Relaxed structures from a DFT study of Zn on Ti's site in TiO2 (I41/amd)

They can include metastable forms and reference structures, such as a clean host or a free molecule. Learned potentials proposed many of the starting structures, and made any amorphous part.

A periodic cell (O108Ti53Zn, charge -2), relaxed in HSE06:
162
Lattice="-3.7593 7.5187 9.5863 -7.5187 3.7593 -9.5863 -13.1577 -1.8797 4.7931" pbc="T T T"
Ti -9.404 3.743 -7.191
O -11.284 3.777 -6.779
O -7.515 3.759 -6.77
O -13.165 3.746 -5.217
O -9.395 3.746 -5.214
Ti -15.042 3.763 -4.793
Ti -11.281 3.779 -4.794
Ti -7.521 3.763 -4.797
O -18.771 1.887 -4.358
O -15.024 1.887 -4.368
O -11.274 1.868 -4.381
O -7.512 1.878 -4.375
O -3.757 1.884 -4.374
O -11.281 5.604 -4.408
O -7.52 5.636 -4.373
O -11.279 7.454 -2.879
O -11.279 3.745 -2.828
O -18.806 3.766 -2.813
O -15.048 3.764 -2.816
O -7.517 3.757 -2.818
Ti -18.791 1.87 -2.396
Ti -15.032 1.883 -2.396
Ti -11.278 1.897 -2.412
Ti -7.519 1.877 -2.401
Ti -3.756 1.875 -2.396
Ti -15.036 5.644 -2.392
Ti -7.521 5.64 -2.396
Ti -11.28 5.682 -2.426
O -16.916 1.896 -1.971
O -13.159 1.881 -1.989
O -9.396 1.879 -1.983
O -5.642 1.882 -1.978
O -16.922 5.638 -1.97
O -13.166 5.631 -1.975
O -9.393 5.628 -1.976
O -18.795 1.883 -0.412
O -15.04 1.9 -0.421
O -11.273 1.903 -0.428
O -7.522 1.882 -0.424
O -3.764 1.876 -0.419
O -18.802 5.636 -0.416
O -15.044 5.645 -0.416
O -7.516 5.64 -0.419
O -11.277 5.665 -0.422
O -11.279 9.398 -0.222
Ti -16.916 1.883 0.002
Ti -13.155 1.869 0.001
Ti -9.405 1.882 -0.003
Ti -5.643 1.878 -0.001
Ti -20.684 5.649 0.003
Ti -16.92 5.645 0.004
Ti -13.152 5.641 0.003
Ti -9.409 5.646 -0.002
Ti -5.643 5.641 0.005
Ti -13.118 9.395 -0.001
Ti -9.447 9.399 -0.003
O -13.155 0.04 0.382
O -9.405 0.006 0.417
O -5.661 0.002 0.422
O -1.908 0.004 0.43
O -16.921 3.762 0.425
O -13.155 3.78 0.417
O -9.396 3.764 0.417
O -5.643 3.757 0.414
O -16.941 7.513 0.429
O -13.184 7.516 0.435
O -9.369 7.514 0.434
O -16.92 1.882 1.979
O -13.159 1.899 1.964
O -9.398 1.884 1.971
O -5.657 1.878 1.972
O -1.859 1.88 1.974
O -20.667 5.633 1.977
O -16.917 5.636 1.984
O -13.148 5.641 1.984
O -9.413 5.635 1.979
O -5.64 5.635 1.978
O -16.919 9.399 1.99
O -13.179 9.4 2.015
O -9.373 9.4 2.016
Ti -13.158 -0.038 2.364
Ti -9.404 -0.002 2.393
Ti -5.643 -0.006 2.397
Ti -13.156 3.749 2.388
Ti -16.915 3.759 2.402
Ti -9.394 3.764 2.395
Ti -5.63 3.753 2.397
Ti -20.72 7.52 2.428
Ti -16.935 7.518 2.413
Ti -13.166 7.519 2.401
Ti -9.388 7.527 2.401
O -15.044 0.012 2.815
O -11.275 0.017 2.817
O -7.524 0.009 2.817
O -3.761 3.733 2.778
O -18.795 3.757 2.819
O -15.038 3.764 2.817
O -11.277 3.757 2.82
O -7.526 3.768 2.814
O -18.783 7.519 2.829
O -15.036 7.51 2.819
O -11.274 7.525 2.82
O -7.52 7.497 2.82
O -22.492 7.519 2.88
O -13.158 -0.023 4.37
O -9.399 -0.001 4.373
O -5.647 3.733 4.359
O -16.916 3.752 4.376
O -13.156 3.755 4.377
O -9.398 3.759 4.375
O -20.642 7.521 4.409
O -16.906 7.514 4.382
O -13.152 7.511 4.38
O -9.394 7.512 4.382
Ti -15.03 -0.005 4.792
Ti -11.287 -0.002 4.792
Ti -15.035 3.761 4.799
Ti -11.281 3.762 4.794
Ti -7.518 3.768 4.795
Ti -3.761 3.807 4.797
Ti -18.818 7.52 4.795
Ti -15.044 7.524 4.794
Ti -11.281 7.516 4.788
Ti -7.515 7.511 4.795
O -3.76 5.639 5.016
O -15.032 1.874 5.205
O -11.279 1.878 5.212
O -7.518 1.88 5.214
O -18.784 5.635 5.215
O -15.03 5.632 5.207
O -11.274 5.637 5.211
O -7.496 5.638 5.217
O -15.044 3.755 6.767
O -11.277 3.758 6.768
O -7.536 3.755 6.77
O -18.816 7.523 6.78
O -15.03 7.517 6.768
O -11.283 7.518 6.771
O -7.532 7.524 6.772
Ti -15.046 1.869 7.186
Ti -11.284 1.875 7.192
Ti -18.781 5.644 7.192
Ti -15.038 5.647 7.187
Ti -11.269 5.637 7.199
Ti -7.481 5.639 7.224
Zn -3.763 5.642 7.19
O -13.155 1.894 7.608
O -13.16 5.629 7.604
O -9.419 5.64 7.623
O -16.92 5.659 7.573
O -5.709 5.638 7.674
O -15.033 1.85 9.153
O -11.299 5.635 9.17
O -7.56 5.635 9.205
O -18.801 5.667 9.158
O -15.036 5.665 9.152
Ti -16.915 5.598 9.589
Ti -13.161 5.633 9.584
Ti -9.389 5.636 9.587
O -13.185 3.758 10.009
O -16.916 5.708 11.5
O -13.15 5.646 11.562

A periodic cell (O108Ti53Zn, charge -2), relaxed in DD-r2SCAN (16.6% exact exchange):
162
Lattice="-3.7584 7.5168 9.5413 -7.5168 3.7584 -9.5413 -13.1544 -1.8792 4.7706" pbc="T T T"
Ti -9.402 3.74 -7.158
O -11.28 3.776 -6.753
O -7.513 3.755 -6.746
O -13.16 3.745 -5.185
O -9.392 3.745 -5.183
Ti -15.037 3.761 -4.77
Ti -11.277 3.778 -4.77
Ti -7.519 3.761 -4.775
O -15.021 1.884 -4.355
O -11.271 1.868 -4.367
O -7.51 1.877 -4.362
O -3.756 1.883 -4.36
O -11.277 5.606 -4.39
O -7.517 5.634 -4.36
O -18.766 1.885 -4.346
O -11.276 7.457 -2.852
O -11.276 3.745 -2.807
O -18.801 3.763 -2.793
O -15.042 3.762 -2.796
O -7.514 3.756 -2.799
Ti -18.786 1.867 -2.386
Ti -15.027 1.881 -2.385
Ti -11.275 1.896 -2.4
Ti -7.517 1.876 -2.39
Ti -3.754 1.874 -2.385
Ti -15.032 5.641 -2.381
Ti -7.518 5.638 -2.385
Ti -11.277 5.681 -2.413
O -16.911 1.896 -1.969
O -13.155 1.879 -1.985
O -9.393 1.878 -1.98
O -5.64 1.881 -1.975
O -16.917 5.635 -1.968
O -13.162 5.628 -1.972
O -9.39 5.626 -1.973
O -18.79 1.882 -0.405
O -15.035 1.897 -0.412
O -11.27 1.9 -0.418
O -7.52 1.881 -0.415
O -3.763 1.876 -0.41
O -18.796 5.634 -0.408
O -15.039 5.642 -0.408
O -7.514 5.637 -0.41
O -11.274 5.662 -0.412
O -11.275 9.395 -0.224
Ti -16.912 1.882 0.001
Ti -13.151 1.867 0.003
Ti -9.402 1.881 -0.003
Ti -5.641 1.877 0
Ti -20.678 5.647 0.003
Ti -16.915 5.643 0.004
Ti -13.148 5.639 0.003
Ti -9.406 5.644 -0.002
Ti -5.641 5.639 0.006
Ti -13.113 9.392 -0.006
Ti -9.444 9.395 -0.008
O -13.151 0.035 0.377
O -9.401 0.005 0.409
O -5.656 0.001 0.413
O -1.907 0.003 0.42
O -16.916 3.76 0.416
O -13.151 3.776 0.408
O -9.393 3.762 0.409
O -5.641 3.756 0.406
O -16.934 7.511 0.419
O -13.18 7.513 0.425
O -9.366 7.511 0.424
O -16.915 1.881 1.976
O -13.155 1.896 1.962
O -9.394 1.883 1.969
O -5.655 1.877 1.97
O -1.858 1.878 1.972
O -20.66 5.631 1.974
O -16.913 5.634 1.981
O -13.145 5.638 1.98
O -9.41 5.634 1.976
O -5.635 5.633 1.976
O -16.913 9.396 1.986
O -13.175 9.397 2.009
O -9.37 9.396 2.01
Ti -13.154 -0.041 2.355
Ti -9.4 -0.002 2.382
Ti -5.64 -0.007 2.386
Ti -13.152 3.747 2.377
Ti -16.91 3.757 2.391
Ti -9.391 3.763 2.384
Ti -5.627 3.752 2.387
Ti -20.716 7.518 2.414
Ti -16.93 7.516 2.401
Ti -13.163 7.517 2.388
Ti -9.385 7.525 2.388
O -15.039 0.012 2.796
O -11.271 0.016 2.798
O -7.521 0.008 2.797
O -3.759 3.732 2.761
O -18.79 3.755 2.8
O -15.033 3.762 2.797
O -11.274 3.755 2.8
O -7.522 3.767 2.794
O -18.779 7.517 2.808
O -15.032 7.507 2.799
O -11.271 7.523 2.799
O -7.516 7.495 2.8
O -22.491 7.516 2.853
O -5.644 3.731 4.347
O -13.154 -0.023 4.358
O -9.396 -0.002 4.36
O -16.911 3.751 4.363
O -13.153 3.753 4.363
O -9.395 3.757 4.361
O -20.641 7.518 4.391
O -16.902 7.512 4.368
O -13.149 7.509 4.365
O -9.391 7.51 4.367
Ti -15.026 -0.006 4.77
Ti -11.283 -0.003 4.769
Ti -15.031 3.76 4.778
Ti -11.277 3.76 4.771
Ti -7.515 3.766 4.773
Ti -3.759 3.805 4.78
Ti -18.812 7.517 4.771
Ti -15.039 7.521 4.771
Ti -11.277 7.513 4.765
Ti -7.512 7.508 4.772
O -3.758 5.637 4.996
O -15.028 1.874 5.175
O -11.275 1.877 5.181
O -7.516 1.878 5.182
O -18.779 5.633 5.184
O -15.026 5.631 5.177
O -11.271 5.635 5.179
O -7.494 5.636 5.185
O -15.041 3.754 6.743
O -11.273 3.756 6.743
O -7.534 3.753 6.745
O -15.025 7.515 6.743
O -11.28 7.516 6.745
O -7.529 7.522 6.746
O -18.811 7.521 6.754
Ti -15.043 1.868 7.154
Ti -11.28 1.873 7.158
Ti -18.775 5.643 7.159
Ti -15.035 5.645 7.155
Ti -11.265 5.635 7.165
Ti -7.476 5.637 7.188
Zn -3.761 5.639 7.156
O -16.914 5.658 7.533
O -13.151 1.892 7.566
O -13.156 5.627 7.562
O -9.414 5.638 7.58
O -5.701 5.636 7.625
O -15.029 1.849 9.118
O -11.293 5.634 9.134
O -18.795 5.664 9.123
O -15.031 5.663 9.118
O -7.553 5.633 9.165
Ti -16.91 5.595 9.549
Ti -13.156 5.631 9.539
Ti -9.385 5.634 9.54
O -13.18 3.756 9.954
O -13.146 5.644 11.514
O -16.912 5.7 11.459

A periodic cell (O108Ti53Zn, charge -2), relaxed in r2SCAN:
162
Lattice="-3.7774 7.5549 9.5809 -7.5549 3.7774 -9.5809 -13.221 -1.8887 4.7904" pbc="T T T"
Ti -9.449 3.759 -7.188
O -11.337 3.797 -6.784
O -7.552 3.775 -6.777
O -13.226 3.764 -5.203
O -9.44 3.765 -5.2
Ti -15.114 3.78 -4.79
Ti -11.334 3.798 -4.788
Ti -7.557 3.781 -4.795
O -18.86 1.894 -4.367
O -15.097 1.893 -4.377
O -11.328 1.878 -4.388
O -7.548 1.886 -4.383
O -3.775 1.892 -4.381
O -11.334 5.638 -4.41
O -7.554 5.663 -4.381
O -11.333 7.501 -2.859
O -18.897 3.782 -2.801
O -15.118 3.78 -2.804
O -11.334 3.765 -2.815
O -7.553 3.775 -2.806
Ti -18.881 1.877 -2.395
Ti -15.103 1.889 -2.395
Ti -11.332 1.907 -2.409
Ti -7.554 1.885 -2.4
Ti -3.773 1.883 -2.395
Ti -15.107 5.669 -2.391
Ti -11.333 5.713 -2.421
Ti -7.556 5.666 -2.395
O -16.997 1.906 -1.98
O -13.222 1.888 -1.996
O -9.441 1.888 -1.991
O -5.668 1.89 -1.987
O -17.002 5.664 -1.98
O -13.227 5.658 -1.983
O -9.438 5.656 -1.984
O -18.885 1.891 -0.403
O -15.11 1.905 -0.41
O -11.328 1.908 -0.416
O -7.558 1.89 -0.413
O -3.781 1.886 -0.408
O -18.891 5.662 -0.406
O -15.115 5.67 -0.406
O -11.331 5.691 -0.409
O -7.552 5.665 -0.408
O -11.332 9.442 -0.225
Ti -16.998 1.891 0.002
Ti -13.218 1.876 0.004
Ti -9.45 1.89 -0.003
Ti -5.67 1.887 -0.001
Ti -20.783 5.676 0.002
Ti -17.001 5.672 0.004
Ti -13.215 5.667 0.004
Ti -9.454 5.672 -0.001
Ti -5.67 5.668 0.006
Ti -13.181 9.439 -0.004
Ti -9.492 9.443 -0.007
O -13.217 0.032 0.378
O -9.448 0.004 0.407
O -5.683 0 0.411
O -1.917 0.002 0.419
O -17 3.779 0.414
O -13.218 3.793 0.407
O -9.44 3.781 0.407
O -5.669 3.775 0.404
O -17.018 7.549 0.417
O -9.413 7.55 0.423
O -13.248 7.551 0.424
O -17.001 1.89 1.988
O -13.222 1.904 1.975
O -9.442 1.892 1.981
O -5.684 1.886 1.981
O -1.867 1.888 1.983
O -20.766 5.66 1.985
O -16.999 5.663 1.992
O -13.212 5.666 1.992
O -9.459 5.662 1.988
O -5.665 5.662 1.987
O -16.999 9.444 1.997
O -13.242 9.444 2.021
O -9.419 9.444 2.023
Ti -13.221 -0.045 2.366
Ti -9.447 -0.003 2.392
Ti -5.668 -0.008 2.396
Ti -16.995 3.776 2.401
Ti -13.219 3.763 2.387
Ti -9.438 3.781 2.394
Ti -5.655 3.77 2.396
Ti -20.823 7.555 2.423
Ti -17.017 7.554 2.41
Ti -13.23 7.553 2.398
Ti -9.433 7.562 2.399
O -15.115 0.011 2.804
O -11.328 0.016 2.806
O -7.559 0.007 2.805
O -18.885 3.775 2.807
O -15.109 3.782 2.805
O -11.331 3.774 2.808
O -7.56 3.786 2.802
O -3.778 3.752 2.769
O -15.109 7.546 2.807
O -7.555 7.533 2.808
O -18.876 7.556 2.816
O -11.329 7.562 2.807
O -22.611 7.555 2.86
O -13.22 -0.025 4.38
O -9.443 -0.002 4.381
O -5.673 3.749 4.368
O -16.997 3.769 4.384
O -13.219 3.772 4.385
O -9.442 3.776 4.383
O -16.989 7.549 4.389
O -13.216 7.546 4.387
O -9.439 7.548 4.389
O -20.748 7.556 4.411
Ti -15.103 -0.005 4.791
Ti -11.341 -0.002 4.79
Ti -15.107 3.78 4.798
Ti -11.335 3.779 4.791
Ti -7.553 3.785 4.792
Ti -3.778 3.824 4.798
Ti -7.551 7.547 4.791
Ti -18.909 7.556 4.789
Ti -15.116 7.561 4.791
Ti -11.335 7.552 4.784
O -3.777 5.666 5.017
O -15.103 1.883 5.193
O -11.331 1.887 5.199
O -7.553 1.888 5.201
O -18.875 5.662 5.201
O -15.102 5.66 5.195
O -11.327 5.664 5.197
O -7.53 5.665 5.202
O -15.117 3.773 6.775
O -11.33 3.776 6.774
O -7.571 3.773 6.776
O -18.907 7.559 6.785
O -15.101 7.554 6.774
O -11.337 7.554 6.777
O -7.567 7.559 6.777
Ti -15.118 1.878 7.183
Ti -11.336 1.883 7.188
Ti -18.87 5.671 7.189
Ti -15.109 5.675 7.184
Ti -11.319 5.663 7.195
Ti -7.51 5.665 7.216
Zn -3.78 5.668 7.186
O -13.218 1.903 7.594
O -17 5.686 7.561
O -13.222 5.656 7.59
O -9.46 5.667 7.607
O -5.723 5.665 7.651
O -15.105 1.857 9.159
O -18.89 5.694 9.163
O -15.107 5.692 9.158
O -11.349 5.662 9.175
O -7.587 5.661 9.204
Ti -16.995 5.625 9.586
Ti -13.222 5.66 9.578
Ti -9.432 5.663 9.578
O -13.247 3.775 9.991
O -16.998 5.722 11.512
O -13.214 5.672 11.565
